Relaxed point defects in Er2GeO5 (C2/c)

Each is one defect in a periodic cell, named by the atoms that it adds and removes. Nearby atoms may have rearranged, and its site needn't be the most stable one. Unless it was free, the lattice is the bulk crystal's, which may come from another functional.

O in place of one Er atom (Er23Ge12O61, charge -5), loosely relaxed in r2SCAN:
96
Lattice="0 11.1038 0 -0.9819 0 11.1079 11.2961 0 -0.0086" pbc="T T T"
O 0.464 7.947 0.422
Ge 7.393 1.216 0.525
O 5.917 2.143 0.509
Ge 1.817 6.786 0.506
Er 9.626 7.347 0.667
O 1.647 2.299 0.803
Er 5.417 7.121 0.799
Er 3.622 1.634 0.85
Er 10.974 1.656 0.868
O 7.493 7.926 0.867
O 3.715 10.529 1.13
O 8.749 2.117 1.154
O 9.056 5.155 1.161
O 1.138 5.325 1.164
O 7.231 10.729 1.308
O 5.577 4.975 1.356
O 3.266 7.374 1.362
O 0.115 10.639 1.37
O 4.03 2.817 2.542
O 9.65 8.69 2.456
Er 7.464 9.127 2.748
O 10.729 2.494 2.813
Er 8.952 3.618 2.814
Ge 5.3 3.954 2.812
O 5.453 8.196 2.815
Er 3.417 9.121 2.763
Ge -0.184 9.645 2.812
O 6.824 3.087 3.178
O 1.247 8.67 3.181
O 5.138 4.993 4.276
O 9.155 5.212 4.326
O 10.786 10.601 4.276
O 3.641 10.686 4.307
O 7.576 7.584 4.418
O 7.293 10.625 4.41
O 1.798 1.838 4.532
O 1.85 5.115 4.591
Er -0.281 1.69 4.742
O 3.414 7.899 4.73
O 8.894 2.422 4.807
Er 5.409 7.084 4.791
Er 6.88 1.71 4.89
Er 1.355 7.156 4.876
Ge 3.264 1.154 5.08
Ge 8.994 6.789 5.103
O 10.472 7.737 5.092
O 4.731 2.13 5.185
O -0.191 3.532 6.039
Ge 1.349 4.403 6.116
O 5.613 8.973 6.065
Ge 7.044 9.994 6.072
Er 8.958 3.99 6.313
Er 3.452 9.493 6.295
Er 4.758 3.965 6.414
O 1.387 8.823 6.423
Er 10.677 9.638 6.356
O 6.859 3.304 6.458
O 8.49 9.235 6.734
O 3.039 0.492 6.751
O 8.692 6.207 6.773
O 6.764 0.448 6.866
O -0.53 0.621 6.943
O 2.658 3.539 6.938
O 1.023 5.988 6.918
O 5.209 6.093 6.897
O 9.015 2.585 7.982
O 3.518 8.016 7.951
Ge 10.462 1.627 8.399
Er 6.869 2.054 8.37
O 4.832 2.893 8.394
Ge 4.964 7.087 8.365
Er 1.364 7.548 8.361
Er 8.611 7.739 8.441
O -0.628 8.611 8.375
Er 2.719 1.737 8.577
O 0.575 2.628 8.722
O 6.395 8.083 8.687
O 4.045 0.124 9.591
O 9.994 0.637 9.792
O 4.679 6.088 9.809
O 8.739 6.073 9.843
O 6.96 3.753 9.896
O 1.552 0.265 9.964
O 6.872 0.614 10.012
O 1.273 6.096 9.988
O 1.623 8.848 10.078
O 2.758 3.163 10.331
O 8.505 8.928 10.271
Er -0.36 9.83 10.316
Er 4.756 3.948 10.364
Er 6.32 9.574 10.382
Ge 2.897 10.102 10.428
O 9.788 3.467 10.612
Er 0.676 3.95 10.594
Ge 8.38 4.504 10.628
O 4.268 8.853 10.666

O in place of one Er atom (Er23Ge12O61, charge -4, atomic moments summing to 0.8 μB), loosely relaxed in r2SCAN:
96
Lattice="0 11.1038 0 -0.9819 0 11.1079 11.2961 0 -0.0086" pbc="T T T"
Ge 7.417 1.183 0.504
O 5.934 2.102 0.454
O 0.401 7.845 0.513
Ge 1.786 6.727 0.585
O 1.685 2.257 0.745
Er 9.57 7.247 0.722
Er 5.378 7.113 0.835
Er 11.016 1.631 0.867
Er 3.68 1.69 0.854
O 7.465 7.892 0.883
O 8.779 2.086 1.107
O 3.73 10.555 1.146
O 9.07 5.088 1.155
O 1.194 5.225 1.207
O 7.251 10.704 1.301
O 5.631 4.991 1.37
O 3.231 7.422 1.353
O 0.017 10.589 1.356
O 4.035 2.894 2.544
O 9.614 8.632 2.476
O 10.753 2.454 2.797
Er 8.975 3.575 2.815
Ge 5.338 3.979 2.832
O 5.425 8.206 2.825
Er 3.393 9.146 2.8
Er 7.446 9.118 2.775
Ge -0.238 9.617 2.826
O 6.842 3.067 3.165
O 1.225 8.69 3.19
O 5.181 5.021 4.291
O 9.167 5.193 4.305
O 10.739 10.586 4.281
O 3.66 10.703 4.319
O 7.554 7.571 4.429
O 7.276 10.606 4.424
O 1.821 1.85 4.468
O 1.795 5.172 4.548
Er -0.248 1.67 4.736
O 8.92 2.397 4.801
Er 5.381 7.12 4.817
O 3.389 7.944 4.758
Er 6.897 1.698 4.887
Er 1.332 7.201 4.895
Ge 3.283 1.19 5.053
Ge 8.981 6.764 5.082
O 10.443 7.735 5.103
O 4.757 2.158 5.16
O -0.158 3.521 6.033
Ge 1.349 4.449 6.077
O 5.577 8.987 6.105
Ge 7.017 9.992 6.092
Er 8.992 3.961 6.301
Er 3.42 9.544 6.334
Er 4.816 4 6.383
Er 10.626 9.628 6.364
O 6.893 3.295 6.457
O 1.352 8.859 6.461
O 3.04 0.563 6.733
O 8.671 6.165 6.748
O 8.449 9.224 6.768
O 6.752 0.456 6.864
O -0.501 0.611 6.93
O 2.698 3.614 6.868
O 1.031 6.01 6.931
O 5.187 6.119 6.911
O 9.041 2.551 7.992
O 3.483 8.045 7.993
Ge 10.514 1.623 8.374
Er 6.887 2.055 8.354
O 4.856 2.934 8.382
Ge 4.922 7.098 8.381
Er 1.327 7.573 8.383
Er 8.556 7.643 8.402
O -0.711 8.532 8.373
Er 2.796 1.945 8.469
O 0.616 2.651 8.681
O 6.374 8.066 8.71
O 3.949 0.053 9.433
O 10.158 0.594 9.781
O 4.66 6.109 9.834
O 6.987 3.717 9.887
O 8.732 6.033 9.856
O 6.822 0.548 9.974
O 1.944 0.576 10.005
O 1.245 6.155 10.03
O 1.482 9.09 10.006
O 2.806 3.272 10.332
O 8.508 8.862 10.29
Er -0.667 9.649 10.347
Er 4.812 3.984 10.388
Er 6.362 9.5 10.417
Ge 2.898 10.076 10.489
O 9.826 3.427 10.595
Er 0.711 3.948 10.574
Ge 8.412 4.447 10.619
O 4.252 8.865 10.676
